Relaxed structures: Pmmn TaNi3(010) on Fd-3m Ti2C(100)

2 cells of TaNi3(010) on 1 of Ti2C(100), with [101] along [011]; the film is strained by +2.6% and −4.2% in the plane and +1.1% along its normal. The learned potential PET-MAD placed the film on the substrate, for up to three pairs of terminations. DFT then relaxed up to 6 Å on each side of the interface, with the rest of the substrate held and the rest of the film rigid, and the same atoms of each slab alone.

The interface (12 C, 30 Ni, 10 Ta and 24 Ti atoms), relaxed in r2SCAN+rVV10:
76
Lattice="6.0895 0 0 0 6.0895 0 0 0 38.4" pbc="T T F"
C 1.515 0 7.34
C 4.572 6.088 7.342
Ti 3.043 1.426 7.493
Ti 3.044 4.661 7.491
Ti 6.089 1.419 7.572
Ti 0.002 4.67 7.564
Ti 4.506 0 9.552
C 3.044 1.513 9.552
Ti 1.597 3.045 9.562
Ti 4.488 3.047 9.561
C 3.044 4.576 9.551
Ti 1.582 6.088 9.553
Ti 3.044 1.598 11.639
Ti 3.045 4.496 11.641
Ti 0 1.595 11.711
C 1.52 3.044 11.665
C 4.57 3.044 11.663
Ti 0.001 4.496 11.71
Ti 1.445 0 13.831
Ti 4.648 0.002 13.847
C 0.001 1.524 13.808
Ti 1.447 3.047 13.754
Ti 4.647 3.048 13.766
C 0.003 4.57 13.809
Ti 0.012 1.458 15.902
Ti 3.045 1.451 15.945
Ti 3.059 4.644 15.949
Ti 6.088 4.636 15.907
C 1.528 6.088 15.925
C 4.574 0.01 15.957
C 3.011 1.584 17.952
Ti 4.557 3.025 18.005
C 3.04 4.532 17.965
Ti 1.603 6.073 18.006
Ti 4.461 0.033 18.11
Ti 1.52 3.095 18.255
Ni 0.207 1.245 19.624
Ni 5.919 4.755 19.595
Ni 2.845 1.702 19.806
Ni 3.343 4.347 19.805
Ni 4.433 0.167 20.947
Ni 1.344 3.194 20.925
Ta 4.897 2.739 21.01
Ta 1.788 5.786 21.033
Ni 5.858 4.781 22.224
Ni 0.292 1.225 22.273
Ni 2.817 1.754 22.255
Ni 3.335 4.273 22.272
Ta 4.311 0.248 23.509
Ni 4.811 2.801 23.526
Ta 1.27 3.297 23.514
Ni 1.764 5.841 23.528
Ni 0.294 1.222 24.783
Ni 2.813 1.753 24.811
Ni 3.341 4.269 24.785
Ni 5.851 4.795 24.806
Ni 4.384 0.177 26.071
Ta 4.878 2.726 26.069
Ni 1.339 3.221 26.071
Ta 1.834 5.771 26.069
Ni 0.298 1.217 27.345
Ni 2.811 1.749 27.337
Ni 3.343 4.262 27.345
Ni 5.856 4.794 27.337
Ta 4.31 0.246 28.648
Ni 4.819 2.783 28.624
Ta 1.266 3.291 28.648
Ni 1.774 5.828 28.624
Ni 0.311 1.202 29.892
Ni 2.795 1.764 29.94
Ni 3.355 4.247 29.892
Ni 5.84 4.808 29.94
Ta 4.917 2.685 31.024
Ta 1.873 5.73 31.024
Ni 4.357 0.201 31.135
Ni 1.312 3.246 31.135

The strained slab of Pmmn TaNi3(010) alone (30 Ni and 10 Ta atoms), relaxed in r2SCAN+rVV10:
40
Lattice="6.0895 0 0 0 6.0895 0 0 0 25.6" pbc="T T F"
Ni 0.308 1.214 7.107
Ni 3.353 4.258 7.107
Ni 2.81 1.757 7.164
Ni 5.854 4.802 7.164
Ni 4.382 0.185 8.202
Ni 1.337 3.23 8.202
Ta 4.881 2.731 8.339
Ta 1.836 5.776 8.339
Ni 0.294 1.229 9.618
Ni 2.798 1.769 9.597
Ni 3.339 4.274 9.618
Ni 5.843 4.814 9.597
Ta 4.3 0.268 10.836
Ta 1.255 3.313 10.836
Ni 4.809 2.803 10.854
Ni 1.764 5.848 10.854
Ni 0.288 1.234 12.113
Ni 2.797 1.771 12.133
Ni 3.333 4.279 12.113
Ni 5.841 4.815 12.133
Ni 4.376 0.192 13.399
Ta 4.87 2.741 13.397
Ni 1.331 3.237 13.399
Ta 1.825 5.786 13.397
Ni 0.29 1.233 14.673
Ni 2.803 1.765 14.665
Ni 3.335 4.277 14.673
Ni 5.848 4.81 14.665
Ta 4.302 0.262 15.976
Ni 4.811 2.799 15.952
Ta 1.257 3.306 15.976
Ni 1.766 5.844 15.952
Ni 0.302 1.218 17.22
Ni 3.347 4.263 17.22
Ni 2.787 1.779 17.268
Ni 5.832 4.824 17.268
Ta 4.909 2.701 18.352
Ta 1.864 5.745 18.352
Ni 4.349 0.217 18.463
Ni 1.304 3.262 18.463

The interface (12 C, 30 Ni, 10 Ta and 24 Ti atoms), relaxed in r2SCAN+rVV10:
76
Lattice="6.0895 0 0 0 6.0895 0 0 0 38.4" pbc="T T F"
C 1.515 0 7.242
C 4.572 6.088 7.244
Ti 3.043 1.426 7.395
Ti 3.044 4.661 7.393
Ti 6.089 1.419 7.473
Ti 0.002 4.67 7.466
Ti 4.506 0 9.454
C 3.044 1.513 9.453
Ti 1.597 3.045 9.463
Ti 4.488 3.047 9.463
C 3.044 4.576 9.452
Ti 1.582 6.088 9.455
Ti 3.044 1.598 11.541
Ti 3.045 4.496 11.543
Ti 0 1.595 11.612
C 1.52 3.044 11.566
C 4.57 3.044 11.565
Ti 0.001 4.496 11.611
Ti 1.442 0.004 13.739
Ti 4.645 0.006 13.743
C 6.088 1.528 13.711
Ti 1.443 3.049 13.662
Ti 4.644 3.049 13.661
C -0.001 4.571 13.71
C 1.526 0.003 15.83
C 4.568 0.011 15.841
Ti 0.002 1.462 15.805
Ti 0.001 4.649 15.809
Ti 3.042 1.453 15.873
Ti 3.052 4.647 15.855
C 3.036 1.537 17.946
C 3.044 4.509 17.87
Ti 1.612 6.053 17.934
Ti 4.467 0.012 17.953
Ti 4.541 3.015 18.018
Ti 1.516 3.057 18.04
Ni 0.175 1.292 19.616
Ni 3.283 4.369 19.768
Ta 2.849 1.666 20.024
Ta 5.927 4.79 20.001
Ni 4.89 2.744 21.039
Ni 1.326 3.235 21.121
Ni 1.827 5.759 21.139
Ni 4.371 0.174 21.177
Ta 0.332 1.186 22.34
Ta 3.39 4.2 22.385
Ni 2.903 1.66 22.485
Ni 5.943 4.695 22.453
Ni 4.379 0.176 23.696
Ni 4.907 2.699 23.689
Ni 1.331 3.225 23.684
Ni 1.85 5.747 23.691
Ni 0.283 1.228 24.95
Ta 2.831 1.724 24.974
Ni 3.325 4.271 24.964
Ta 5.878 4.768 24.971
Ni 4.906 2.696 26.228
Ni 1.861 5.741 26.228
Ni 4.377 0.176 26.252
Ni 1.332 3.221 26.252
Ta 0.352 1.157 27.528
Ni 2.904 1.652 27.506
Ta 3.397 4.202 27.528
Ni 5.948 4.697 27.506
Ni 4.382 0.173 28.74
Ni 1.337 3.218 28.74
Ni 4.903 2.699 28.762
Ni 1.858 5.744 28.762
Ta 2.846 1.714 30.03
Ta 5.891 4.759 30.03
Ni 0.272 1.236 30.122
Ni 3.316 4.281 30.122
Ni 4.362 0.188 31.233
Ni 4.883 2.72 31.21
Ni 1.318 3.233 31.233
Ni 1.838 5.765 31.21

The strained slab of Pmmn TaNi3(010) alone (30 Ni and 10 Ta atoms), relaxed in r2SCAN+rVV10:
40
Lattice="6.0895 0 0 0 6.0895 0 0 0 25.6" pbc="T T F"
Ni 0.305 1.213 7.101
Ni 3.35 4.258 7.101
Ta 2.773 1.79 7.257
Ta 5.818 4.834 7.257
Ni 4.915 2.692 8.304
Ni 1.871 5.737 8.304
Ni 4.344 0.22 8.4
Ni 1.299 3.264 8.4
Ta 0.359 1.159 9.594
Ni 2.887 1.676 9.646
Ta 3.404 4.203 9.594
Ni 5.932 4.721 9.646
Ni 4.361 0.202 10.926
Ni 4.907 2.701 10.922
Ni 1.316 3.247 10.926
Ni 1.862 5.746 10.922
Ni 0.284 1.234 12.185
Ta 2.825 1.739 12.205
Ni 3.328 4.279 12.185
Ta 5.869 4.784 12.205
Ni 4.371 0.19 13.483
Ni 4.9 2.71 13.459
Ni 1.326 3.235 13.483
Ni 1.855 5.754 13.459
Ni 2.897 1.665 14.737
Ni 5.942 4.71 14.737
Ta 0.345 1.17 14.759
Ta 3.39 4.215 14.759
Ni 4.376 0.187 15.97
Ni 4.897 2.712 15.992
Ni 1.331 3.231 15.97
Ni 1.852 5.757 15.992
Ta 2.84 1.728 17.26
Ta 5.885 4.772 17.26
Ni 0.265 1.25 17.352
Ni 3.31 4.295 17.352
Ni 4.877 2.733 18.44
Ni 1.832 5.778 18.44
Ni 4.356 0.202 18.463
Ni 1.311 3.247 18.463

The interface (12 C, 30 Ni, 10 Ta and 24 Ti atoms), relaxed in r2SCAN+rVV10:
76
Lattice="6.0895 0 0 0 6.0895 0 0 0 38.4" pbc="T T F"
C 1.515 0 7
C 4.572 6.088 7.002
Ti 3.043 1.426 7.152
Ti 6.089 1.419 7.231
Ti 0.002 4.67 7.224
Ti 3.044 4.661 7.15
Ti 4.506 0 9.211
C 3.044 1.513 9.211
Ti 1.597 3.045 9.221
Ti 4.488 3.047 9.22
C 3.044 4.576 9.21
Ti 1.582 6.088 9.212
Ti 3.044 1.598 11.299
C 1.52 3.044 11.324
C 4.57 3.044 11.322
Ti 3.045 4.496 11.301
Ti 0 1.595 11.37
Ti 0.001 4.496 11.369
Ti 1.444 3.048 13.42
Ti 4.644 3.047 13.42
Ti 1.443 0.013 13.5
Ti 4.646 0.014 13.504
C 6.088 1.531 13.478
C 0 4.575 13.46
C 1.528 0.004 15.594
C 4.564 0.01 15.601
Ti 0.004 1.455 15.587
Ti 0 4.64 15.552
Ti 3.05 4.648 15.581
Ti 3.034 1.457 15.677
C 3.046 4.478 17.565
Ti 4.534 2.954 17.749
Ti 1.616 6.031 17.699
Ti 4.484 6.085 17.698
C 3.007 1.52 17.816
Ti 1.49 3.053 17.763
Ni 0.175 1.227 19.093
Ni 3.38 4.309 19.369
Ta 2.661 1.893 20.029
Ta 5.641 5.052 20.237
Ni 5.036 2.687 20.257
Ni 1.905 5.664 20.292
Ni 1.08 3.534 21.398
Ni 4.067 0.504 21.467
Ni 0.444 1.127 21.494
Ni 3.488 4.124 21.636
Ni 2.494 2.087 22.747
Ta 5.032 2.617 22.796
Ni 5.549 5.156 22.754
Ta 1.966 5.671 22.799
Ni 4.073 0.526 24.029
Ni 1.03 3.573 24.013
Ni 0.492 1.074 24.072
Ni 3.536 4.109 24.1
Ta 2.57 2.038 25.325
Ni 5.121 2.533 25.327
Ta 5.615 5.082 25.325
Ni 2.076 5.578 25.327
Ni 4.077 0.532 26.602
Ni 0.503 1.061 26.589
Ni 1.032 3.577 26.602
Ni 3.548 4.106 26.589
Ni 2.51 2.098 27.886
Ta 5.049 2.605 27.886
Ni 5.555 5.143 27.886
Ta 2.004 5.649 27.886
Ni 4.086 0.523 29.147
Ni 0.476 1.087 29.109
Ni 1.042 3.567 29.147
Ni 3.521 4.132 29.109
Ta 2.594 2.013 30.368
Ni 5.086 2.567 30.449
Ta 5.638 5.057 30.368
Ni 2.041 5.611 30.449
Ni 0.474 1.09 31.453
Ni 3.519 4.135 31.453

The strained slab of Pmmn TaNi3(010) alone (30 Ni and 10 Ta atoms), relaxed in r2SCAN+rVV10:
40
Lattice="6.0895 0 0 0 6.0895 0 0 0 25.6" pbc="T T F"
Ni 0.471 1.106 6.674
Ni 3.516 4.15 6.674
Ni 5.079 2.587 7.656
Ni 2.034 5.632 7.656
Ta 2.606 2.014 7.763
Ta 5.651 5.059 7.763
Ni 4.089 0.532 8.969
Ni 0.466 1.111 9.009
Ni 1.044 3.577 8.969
Ni 3.51 4.155 9.009
Ni 2.506 2.116 10.235
Ta 5.031 2.635 10.233
Ni 5.55 5.161 10.235
Ta 1.986 5.68 10.233
Ni 4.075 0.546 11.516
Ni 0.489 1.087 11.534
Ni 1.03 3.591 11.516
Ni 3.534 4.132 11.534
Ta 2.565 2.056 12.799
Ni 5.116 2.551 12.801
Ta 5.61 5.101 12.799
Ni 2.071 5.596 12.801
Ni 4.072 0.55 14.076
Ni 0.498 1.079 14.062
Ni 1.027 3.595 14.076
Ni 3.542 4.124 14.062
Ni 2.505 2.116 15.36
Ta 5.044 2.623 15.36
Ni 5.55 5.161 15.36
Ta 1.999 5.668 15.36
Ni 4.081 0.541 16.621
Ni 0.471 1.105 16.583
Ni 1.036 3.585 16.621
Ni 3.516 4.15 16.583
Ta 2.588 2.031 17.842
Ta 5.633 5.075 17.842
Ni 5.081 2.585 17.923
Ni 2.036 5.629 17.923
Ni 0.469 1.108 18.926
Ni 3.514 4.153 18.926
